Relaxed surfaces of TiGeGa4Fe2Ni8 (P4/mmm)

Miller indices refer to the conventional cell with roughly a = 5.8 Å, c = 5.7 Å. A slab's termination, or an adsorbate's site, needn't be the most stable one. Unless it was free, the lattice is the bulk crystal's, which may come from another functional.

A (110) slab (12 Fe, 24 Ga, 6 Ge, 48 Ni and 6 Ti atoms), relaxed in r2SCAN with the first 32 atoms held:
96
Lattice="8.2714 0 0 0 11.1605 0 0 0 25.055" pbc="T T F"
Ga 2.068 0 11.501
Ga 6.204 0 11.501
Ni 0 1.429 11.517
Ni 4.136 1.429 11.486
Fe 2.068 2.79 11.501
Fe 6.204 2.79 11.501
Ni 0 4.151 11.517
Ni 4.136 4.151 11.486
Ga 2.068 5.58 11.501
Ga 6.204 5.58 11.501
Ni 0 7.009 11.517
Ni 4.136 7.009 11.486
Fe 2.068 8.37 11.501
Fe 6.204 8.37 11.501
Ni 0 9.732 11.517
Ni 4.136 9.732 11.486
Ti 0 0 13.569
Ga 4.136 0 13.569
Ni 2.052 1.429 13.569
Ni 6.219 1.429 13.569
Ge 0 2.79 13.569
Ga 4.136 2.79 13.569
Ni 2.052 4.151 13.569
Ni 6.219 4.151 13.569
Ti 0 5.58 13.569
Ga 4.136 5.58 13.569
Ni 2.052 7.009 13.569
Ni 6.219 7.009 13.569
Ge 0 8.37 13.569
Ga 4.136 8.37 13.569
Ni 2.052 9.732 13.569
Ni 6.219 9.732 13.569
Ga 2.077 0 7.251
Ga 6.195 0 7.251
Ga 2.077 5.58 7.251
Ga 6.195 5.58 7.251
Fe 2.019 2.79 7.358
Fe 6.253 2.79 7.358
Fe 2.019 8.37 7.358
Fe 6.253 8.37 7.358
Ni 0 1.354 7.537
Ni 4.136 1.425 7.465
Ni 0 4.226 7.537
Ni 4.136 4.156 7.465
Ni 0 6.934 7.537
Ni 4.136 7.005 7.465
Ni 4.136 9.736 7.465
Ni 0 9.806 7.537
Ti 4.136 0 9.382
Ni 2.077 1.433 9.417
Ni 6.195 1.433 9.417
Ge 4.136 2.79 9.44
Ni 2.077 4.148 9.417
Ni 6.195 4.148 9.417
Ti 4.136 5.58 9.382
Ni 2.077 7.013 9.417
Ni 6.195 7.013 9.417
Ge 4.136 8.37 9.44
Ni 2.077 9.728 9.417
Ni 6.195 9.728 9.417
Ga 0 0 9.518
Ga 0 2.79 9.456
Ga 0 5.58 9.518
Ga 0 8.37 9.456
Ga 2.049 0 15.611
Ga 6.222 0 15.611
Ni 0 1.444 15.605
Fe 2.087 2.79 15.62
Fe 6.184 2.79 15.62
Ni 0 4.137 15.605
Ga 2.049 5.58 15.611
Ga 6.222 5.58 15.611
Ni 0 7.024 15.605
Fe 2.087 8.37 15.62
Fe 6.184 8.37 15.62
Ni 0 9.717 15.605
Ni 4.136 1.404 15.721
Ni 4.136 4.177 15.721
Ni 4.136 6.984 15.721
Ni 4.136 9.757 15.721
Ni 2.05 1.403 17.577
Ni 6.221 1.403 17.577
Ni 2.05 4.178 17.577
Ni 6.221 4.178 17.577
Ni 2.05 6.983 17.577
Ni 6.221 6.983 17.577
Ni 2.05 9.758 17.577
Ni 6.221 9.758 17.577
Ga 0 2.79 17.744
Ga 0 8.37 17.744
Ti 4.136 0 17.786
Ge 4.136 2.79 17.801
Ti 4.136 5.58 17.786
Ge 4.136 8.37 17.801
Ga 0 0 17.899
Ga 0 5.58 17.899

A (101) slab (12 Fe, 24 Ga, 6 Ge, 48 Ni and 6 Ti atoms), relaxed in r2SCAN with the first 32 atoms held:
96
Lattice="5.8488 0 0 0 16.1675 0 0 0 24.8424" pbc="T T F"
Ni 1.451 1.816 11.387
Ni 4.398 1.816 11.387
Ti 0 3.852 11.42
Ga 2.924 3.852 11.42
Fe 0 7.894 11.42
Ga 2.924 7.894 11.42
Ni 1.451 9.9 11.387
Ni 4.398 9.9 11.387
Ti 0 11.936 11.42
Ga 2.924 11.936 11.42
Fe 0 15.978 11.42
Ga 2.924 15.978 11.42
Ni 1.451 5.888 11.452
Ni 4.398 5.888 11.452
Ni 1.451 13.972 11.452
Ni 4.398 13.972 11.452
Ga 0 1.736 13.438
Ga 2.924 1.736 13.438
Ge 0 5.778 13.438
Fe 2.924 5.778 13.438
Ni 1.451 7.768 13.421
Ni 4.398 7.768 13.421
Ga 0 9.82 13.438
Ga 2.924 9.82 13.438
Ge 0 13.862 13.438
Fe 2.924 13.862 13.438
Ni 1.451 15.851 13.421
Ni 4.398 15.851 13.421
Ni 1.451 3.788 13.455
Ni 4.398 3.788 13.455
Ni 1.451 11.872 13.455
Ni 4.398 11.872 13.455
Ga 2.924 3.916 7.196
Ga 2.924 11.999 7.196
Fe 0 3.998 7.338
Ti 0 7.953 7.292
Ga 2.924 8.033 7.289
Fe 0 12.082 7.338
Ti 0 16.037 7.292
Ga 2.924 16.117 7.289
Ni 1.452 1.951 7.54
Ni 4.397 1.951 7.54
Ni 1.562 5.963 7.543
Ni 4.286 5.963 7.543
Ni 1.452 10.035 7.54
Ni 4.397 10.035 7.54
Ni 1.562 14.046 7.543
Ni 4.286 14.046 7.543
Ge 0 1.924 9.4
Fe 2.924 1.902 9.425
Ni 1.467 3.918 9.36
Ni 4.382 3.918 9.36
Ga 0 5.954 9.404
Ni 1.407 8.021 9.367
Ni 4.442 8.021 9.367
Ge 0 10.008 9.4
Fe 2.924 9.986 9.425
Ni 1.467 12.002 9.36
Ni 4.382 12.002 9.36
Ga 0 14.038 9.404
Ni 1.407 16.105 9.367
Ni 4.442 16.105 9.367
Ga 2.924 5.975 9.501
Ga 2.924 14.059 9.501
Fe 0 3.679 15.443
Ni 1.433 5.689 15.389
Ni 4.416 5.689 15.389
Fe 0 11.763 15.443
Ni 1.433 13.772 15.389
Ni 4.416 13.772 15.389
Ni 1.481 1.683 15.491
Ni 4.368 1.683 15.491
Ga 2.924 3.735 15.473
Ga 2.924 7.691 15.461
Ti 0 7.752 15.5
Ni 1.481 9.767 15.491
Ni 4.368 9.767 15.491
Ga 2.924 11.819 15.473
Ti 0 15.836 15.5
Ga 2.924 15.775 15.461
Ni 1.43 3.658 17.348
Ni 4.419 3.658 17.348
Ni 1.43 11.742 17.348
Ni 4.419 11.742 17.348
Ni 1.453 7.717 17.402
Ni 4.396 7.717 17.402
Ni 1.453 15.8 17.402
Ni 4.396 15.8 17.402
Ge 0 1.66 17.543
Fe 2.924 1.667 17.483
Ga 0 5.682 17.47
Ge 0 9.744 17.543
Fe 2.924 9.751 17.483
Ga 0 13.765 17.47
Ga 2.924 5.69 17.689
Ga 2.924 13.774 17.689

A (221) slab (12 Fe, 24 Ga, 6 Ge, 48 Ni and 6 Ti atoms, net moment 0.2 μB), relaxed in r2SCAN with the first 40 atoms held:
96
Lattice="8.2714 0 0 4.1357 11.9021 0 0 0 25.8757" pbc="T T F"
Ni 8.271 11.092 10.74
Ni 2.084 5.135 10.755
Ni 6.188 5.135 10.755
Ni 4.136 11.081 10.77
Fe 2.068 0.461 11.228
Fe 6.204 0.461 11.228
Ge 4.136 6.412 11.228
Ga 8.271 6.412 11.228
Ni 4.136 1.743 11.686
Ni 8.271 1.732 11.716
Ni 6.188 7.688 11.701
Ni 10.355 7.688 11.701
Ga 2.068 3.077 12.198
Ga 6.204 3.077 12.198
Ti 4.136 9.028 12.198
Ga 8.271 9.028 12.198
Ni 4.136 4.422 12.679
Ni 8.271 4.411 12.709
Ni 6.188 10.368 12.694
Ni 10.355 10.368 12.694
Fe 2.068 5.693 13.167
Fe 6.204 5.693 13.167
Ge 4.136 11.644 13.167
Ga 8.271 11.644 13.167
Ni 2.052 1.019 13.64
Ni 6.219 1.019 13.64
Ni 4.136 6.975 13.625
Ni 8.271 6.964 13.655
Ga 4.136 2.358 14.137
Ti 8.271 2.358 14.137
Ga 6.204 8.309 14.137
Ga 10.339 8.309 14.137
Ni 2.052 3.698 14.633
Ni 6.219 3.698 14.633
Ni 8.271 9.644 14.648
Ni 4.136 9.655 14.618
Ga 4.136 4.975 15.106
Ge 8.271 4.975 15.106
Fe 6.204 10.926 15.106
Fe 10.339 10.926 15.106
Ga 4.136 7.818 7.493
Ge 8.271 7.866 7.53
Fe 2.012 1.954 7.571
Fe 6.259 1.954 7.571
Ni 4.136 3.212 7.979
Ni 6.164 9.137 8.014
Ni 10.379 9.137 8.014
Ni 8.271 3.234 8.085
Ga 4.136 10.525 8.123
Ga 2.072 4.545 8.241
Ga 6.199 4.545 8.241
Ti 8.271 10.452 8.236
Ni 4.136 5.812 8.846
Ni 8.271 5.795 8.776
Ni 6.2 11.707 8.831
Ni 10.343 11.707 8.831
Ge 4.136 1.114 9.125
Ga 8.271 1.115 9.18
Fe 6.221 7.07 9.195
Fe 10.322 7.07 9.195
Ni 2.052 2.434 9.843
Ni 6.219 2.434 9.843
Ni 4.136 8.374 9.844
Ni 8.271 8.458 9.84
Ti 4.136 3.771 10.242
Ga 6.192 9.736 10.311
Ga 10.351 9.736 10.311
Ga 8.271 3.807 10.357
Ni 6.217 6.254 15.541
Ni 10.325 6.254 15.541
Ni 4.136 0.266 15.648
Ni 8.271 0.287 15.564
Ga 4.136 7.607 15.937
Ga 2.074 1.657 15.971
Ga 6.198 1.657 15.971
Ti 8.271 7.605 16.095
Ni 8.271 3.034 16.606
Ni 6.191 8.966 16.648
Ni 10.352 8.966 16.648
Ni 4.136 3.027 16.754
Fe 2.085 4.307 17.107
Fe 6.186 4.307 17.107
Ga 4.136 10.248 17.208
Ge 8.271 10.232 17.186
Ni 4.136 5.614 17.397
Ni 8.271 5.561 17.431
Ni 6.203 11.568 17.392
Ni 10.34 11.568 17.392
Ti 4.136 0.987 18.031
Ga 6.203 6.816 18.048
Ga 10.34 6.816 18.048
Ni 4.136 8.042 18.146
Ga 8.271 0.918 18.156
Ni 2.03 2.166 18.19
Ni 6.241 2.166 18.19
Ni 8.271 8.081 18.236

A (201) slab (12 Fe, 24 Ga, 6 Ge, 48 Ni and 6 Ti atoms, net moment 1.2 μB), relaxed in r2SCAN with the first 40 atoms held:
96
Lattice="5.8488 0 0 0 12.6002 0 0 0 29.5881" pbc="T T F"
Fe 0 6.056 11.877
Ga 2.924 6.056 11.877
Ge 0 12.357 11.877
Fe 2.924 12.357 11.877
Ni 1.451 10.477 12.53
Ni 4.398 10.477 12.53
Ni 1.451 4.167 12.55
Ni 4.398 4.167 12.55
Ti 0 2.228 13.172
Ga 2.924 2.228 13.172
Ga 0 8.528 13.172
Ga 2.924 8.528 13.172
Ni 1.451 0.289 13.794
Ni 4.398 0.289 13.794
Ni 1.451 6.578 13.814
Ni 4.398 6.578 13.814
Ge 0 4.699 14.467
Fe 2.924 4.699 14.467
Fe 0 10.999 14.467
Ga 2.924 10.999 14.467
Ni 1.451 2.82 15.121
Ni 4.398 2.82 15.121
Ni 1.451 9.11 15.14
Ni 4.398 9.11 15.14
Ga 0 0.87 15.762
Ga 2.924 0.87 15.762
Ti 0 7.17 15.762
Ga 2.924 7.17 15.762
Ni 1.451 5.231 16.385
Ni 4.398 5.231 16.385
Ni 1.451 11.521 16.404
Ni 4.398 11.521 16.404
Fe 0 3.342 17.058
Ga 2.924 3.342 17.058
Ge 0 9.642 17.058
Fe 2.924 9.642 17.058
Ni 1.451 1.452 17.731
Ni 4.398 1.452 17.731
Ni 1.451 7.762 17.711
Ni 4.398 7.762 17.711
Ni 1.428 0.406 7.597
Ni 4.421 0.406 7.597
Ni 1.615 6.769 7.591
Ni 4.234 6.769 7.591
Ga 2.924 11.077 7.757
Ga 2.924 4.771 7.85
Ti 0 4.892 7.935
Ga 0 11.117 8
Ni 1.45 3.005 8.718
Ni 4.399 3.005 8.718
Ni 1.546 9.285 8.665
Ni 4.302 9.285 8.665
Ge 0 7.454 9.166
Fe 0 1.109 9.305
Ga 2.924 1.107 9.29
Fe 2.924 7.383 9.41
Ni 1.372 5.503 9.935
Ni 4.477 5.503 9.935
Ni 1.467 11.806 9.992
Ni 4.382 11.806 9.992
Ti 0 9.869 10.527
Ga 0 3.559 10.606
Ga 2.924 3.631 10.581
Ga 2.924 9.876 10.602
Ni 1.48 1.639 11.24
Ni 4.369 1.639 11.24
Ni 1.402 7.928 11.216
Ni 4.447 7.928 11.216
Ga 0 5.806 18.313
Ga 2.924 5.77 18.344
Ga 2.924 12.111 18.341
Ti 0 12.11 18.377
Ni 1.457 10.21 18.986
Ni 4.392 10.21 18.986
Ni 1.395 3.9 19.081
Ni 4.454 3.9 19.081
Ge 0 1.97 19.594
Fe 2.924 2.033 19.606
Fe 0 8.327 19.603
Ga 2.924 8.31 19.568
Ni 1.418 6.405 20.222
Ni 4.43 6.405 20.222
Ni 1.533 0.075 20.305
Ni 4.316 0.075 20.305
Ga 0 10.777 21.004
Ga 2.924 4.457 21.053
Ti 0 4.599 21.184
Ga 2.924 10.809 21.177
Ni 1.36 2.554 21.397
Ni 4.488 2.554 21.397
Ni 1.505 8.846 21.39
Ni 4.344 8.846 21.39
Fe 2.924 6.88 22.013
Fe 0 0.574 22.109
Ga 2.924 0.928 22.194
Ge 0 7.14 22.153
